Relaxed surfaces of Mo3Te4K2 (Pm-3m)

Miller indices refer to the conventional cell with roughly a = 8.2 Å. A slab's termination, or an adsorbate's site, needn't be the most stable one. Unless it was free, the lattice is the bulk crystal's, which may come from another functional.

A (111) slab (12 K, 18 Mo and 24 Te atoms), relaxed in r2SCAN with the first 33 atoms held:
54
Lattice="11.7873 0 0 5.8936 10.2081 0 0 0 31.9939" pbc="T T F"
Mo 11.787 1.516 12.257
Te 2.78 1.605 12.32
Te 9.007 1.605 12.32
Te 5.894 6.998 12.32
Mo 7.206 9.45 12.257
Mo 16.368 9.45 12.257
Te 11.787 6.805 12.592
K 5.894 3.403 13.591
Te 0 0 14.59
Te 9.007 5.2 14.862
Te 14.567 5.2 14.862
Mo 11.787 5.29 14.925
Mo 10.475 7.563 14.925
Mo 13.1 7.563 14.925
Te 11.787 10.015 14.862
K 2.947 1.701 15.997
K 8.84 1.701 15.997
K 5.894 6.805 15.997
Te 11.787 3.595 17.132
Mo 10.475 6.048 17.069
Mo 13.1 6.048 17.069
Mo 11.787 8.321 17.069
Te 9.007 8.41 17.132
Te 14.567 8.41 17.132
Te 5.894 3.403 17.404
K 0 0 18.403
Te 11.787 6.805 19.402
Te 3.114 1.798 19.674
Te 8.674 1.798 19.674
Mo 5.894 1.887 19.737
Mo 4.581 4.161 19.737
Mo 7.206 4.161 19.737
Te 5.894 6.613 19.674
Te 0 0 7.793
K 11.787 6.805 9
Te 11.787 3.228 10.025
Te 8.689 8.594 10.025
Te 14.886 8.594 10.025
Mo 1.298 0.749 10.096
Mo 10.489 0.749 10.096
Mo 5.894 8.71 10.096
K 8.987 5.189 11.461
K 14.587 5.189 11.461
K 11.787 10.039 11.461
K 11.787 3.674 20.868
K 9.076 8.371 20.868
K 14.499 8.371 20.868
Mo 4.594 2.653 21.89
Mo 7.193 2.653 21.89
Mo 5.894 4.903 21.89
Te 5.894 0.207 21.966
Te 3.126 5.001 21.966
Te 8.661 5.001 21.966
Te 5.894 3.403 24.183

A (110) slab (8 K, 12 Mo and 16 Te atoms), relaxed in r2SCAN:
36
Lattice="8.3349 0 0 0 11.7873 0 0 0 27.3473" pbc="T T F"
Te 1.918 6.032 7.813
Te 6.417 6.032 7.813
K 4.167 3.567 7.876
Mo 0 4.63 9.234
Mo 0 7.235 9.344
Te 1.958 3.056 10.5
Te 6.376 3.056 10.5
Mo 1.857 5.879 10.583
Mo 6.478 5.879 10.583
Te 1.966 8.662 10.699
Te 6.369 8.662 10.699
K 4.167 11.505 10.971
K 0 11.723 11.153
Mo 0 4.517 11.865
Mo 0 7.146 11.959
Te 1.995 5.78 13.362
Te 6.34 5.78 13.362
K 4.167 2.832 13.579
K 4.167 8.725 13.768
Te 1.995 11.674 13.986
Te 6.34 11.674 13.986
Mo 0 1.252 15.388
Mo 0 10.41 15.483
K 0 5.83 16.194
K 4.167 5.612 16.376
Te 1.966 2.769 16.648
Te 6.369 2.769 16.648
Te 1.958 8.95 16.848
Te 6.376 8.95 16.848
Mo 1.857 11.773 16.764
Mo 6.478 11.773 16.764
Mo 0 1.341 18.003
Mo 0 10.524 18.113
Te 1.918 0.139 19.534
Te 6.417 0.139 19.534
K 4.167 9.461 19.471

A (100) slab (16 K, 24 Mo and 32 Te atoms), relaxed in r2SCAN with the first 26 atoms held:
72
Lattice="8.3349 0 0 0 16.6697 0 0 0 32.2297" pbc="T T F"
Mo 0 0 13.804
Mo 0 8.335 13.804
Te 1.966 1.966 13.913
Te 6.369 1.966 13.913
Te 1.966 6.369 13.913
Te 6.369 6.369 13.913
Te 1.966 10.301 13.913
Te 6.369 10.301 13.913
Te 1.966 14.704 13.913
Te 6.369 14.704 13.913
K 4.167 0 16.115
K 0 4.167 16.115
K 4.167 4.167 16.115
K 4.167 8.335 16.115
K 0 12.502 16.115
K 4.167 12.502 16.115
Te 1.966 1.966 18.317
Te 6.369 1.966 18.317
Te 1.966 6.369 18.317
Te 6.369 6.369 18.317
Te 1.966 10.301 18.317
Te 6.369 10.301 18.317
Te 1.966 14.704 18.317
Te 6.369 14.704 18.317
Mo 0 0 18.426
Mo 0 8.335 18.426
K 4.167 12.502 8.373
K 4.167 4.167 8.499
K 0 4.167 8.556
Te 2.004 1.91 9.971
Te 6.331 1.91 9.971
Te 2.004 6.425 9.971
Te 6.331 6.425 9.971
Te 1.95 10.308 9.992
Te 6.385 10.308 9.992
Te 1.95 14.696 9.992
Te 6.385 14.696 9.992
Mo 0 8.36 10.098
Mo 0 16.645 10.098
Mo 0 1.848 11.936
Mo 0 6.487 11.936
Mo 1.86 8.351 11.946
Mo 6.475 8.351 11.946
Mo 0 10.206 11.945
Mo 0 14.799 11.945
Mo 1.86 16.654 11.946
Mo 6.475 16.654 11.946
K 4.167 4.167 12.104
K 4.167 12.502 12.051
Mo 1.856 0.018 20.284
Mo 6.479 0.018 20.284
Mo 0 1.868 20.271
Mo 0 6.467 20.271
Mo 1.856 8.317 20.284
Mo 6.479 8.317 20.284
Mo 0 10.177 20.286
Mo 0 14.828 20.286
K 4.167 4.167 20.414
K 4.167 12.502 20.39
Mo 0 0.029 22.124
Mo 0 8.306 22.124
Te 1.919 2.018 22.23
Te 6.416 2.018 22.23
Te 1.919 6.317 22.23
Te 6.416 6.317 22.23
Te 1.977 10.276 22.254
Te 6.357 10.276 22.254
Te 1.977 14.728 22.254
Te 6.357 14.728 22.254
K 4.167 0.126 23.817
K 4.167 8.209 23.817
K 0 12.502 23.807

A (211) slab (16 K, 24 Mo and 32 Te atoms), relaxed in r2SCAN with the first 44 atoms held:
72
Lattice="11.7873 0 0 0 14.4364 0 0 0 32.1882" pbc="T T F"
Mo 0 10.696 12.506
Te 2.78 10.759 12.595
Te 9.007 10.759 12.595
K 2.947 0 12.691
K 8.84 0 12.691
Te 3.114 3.677 12.788
Te 8.674 3.677 12.788
Mo 5.894 3.74 12.877
Mo 4.581 5.884 13.635
Mo 7.206 5.884 13.635
Te 0 8.489 14.2
Te 5.894 1.407 14.393
K 0 4.812 14.393
Te 5.894 8.217 14.393
K 5.894 12.03 14.393
Te 0 1.135 14.585
Mo 4.581 3.74 15.151
Mo 7.206 3.74 15.151
Mo 5.894 5.884 15.908
Te 3.114 5.947 15.998
Te 8.674 5.947 15.998
K 2.947 9.624 16.094
K 8.84 9.624 16.094
Te 2.78 13.301 16.19
Te 9.007 13.301 16.19
Mo 0 13.365 16.28
Mo 1.313 1.072 17.038
Mo 10.475 1.072 17.038
Te 5.894 3.677 17.603
K 5.894 0 17.795
Te 0 3.405 17.795
K 0 7.218 17.795
Te 0 11.032 17.795
Te 5.894 10.759 17.988
Mo 1.313 13.365 18.553
Mo 10.475 13.365 18.553
Mo 0 1.072 19.311
Te 2.78 1.135 19.4
Te 9.007 1.135 19.4
K 2.947 4.812 19.497
K 8.84 4.812 19.497
Te 3.114 8.489 19.593
Te 8.674 8.489 19.593
Mo 5.894 8.553 19.683
Te 0.018 10.894 7.807
Te 2.75 8.585 9.319
Te 9.006 8.679 9.286
Mo 0 8.671 9.418
K 8.745 5.393 9.619
Mo 1.31 10.762 10.219
Mo 10.498 10.786 10.221
Te 0.012 6.263 10.874
K 5.845 9.307 10.905
Te 0.018 13.12 11.048
K 0.186 2.654 11.172
Te 5.833 5.905 11.193
Mo 1.312 8.581 11.688
Mo 10.466 8.59 11.686
Mo 4.572 10.658 20.502
Mo 7.206 10.667 20.5
K 6.08 2.158 21.016
Te 11.726 13.344 20.995
Te 5.911 6.128 21.14
K 11.738 9.942 21.283
Te 5.905 12.986 21.314
Mo 4.604 8.463 21.967
Mo 7.204 8.487 21.969
K 2.852 13.855 22.569
Mo 5.894 10.577 22.77
Te 3.112 10.569 22.902
Te 8.643 10.664 22.869
Te 5.911 8.354 24.382
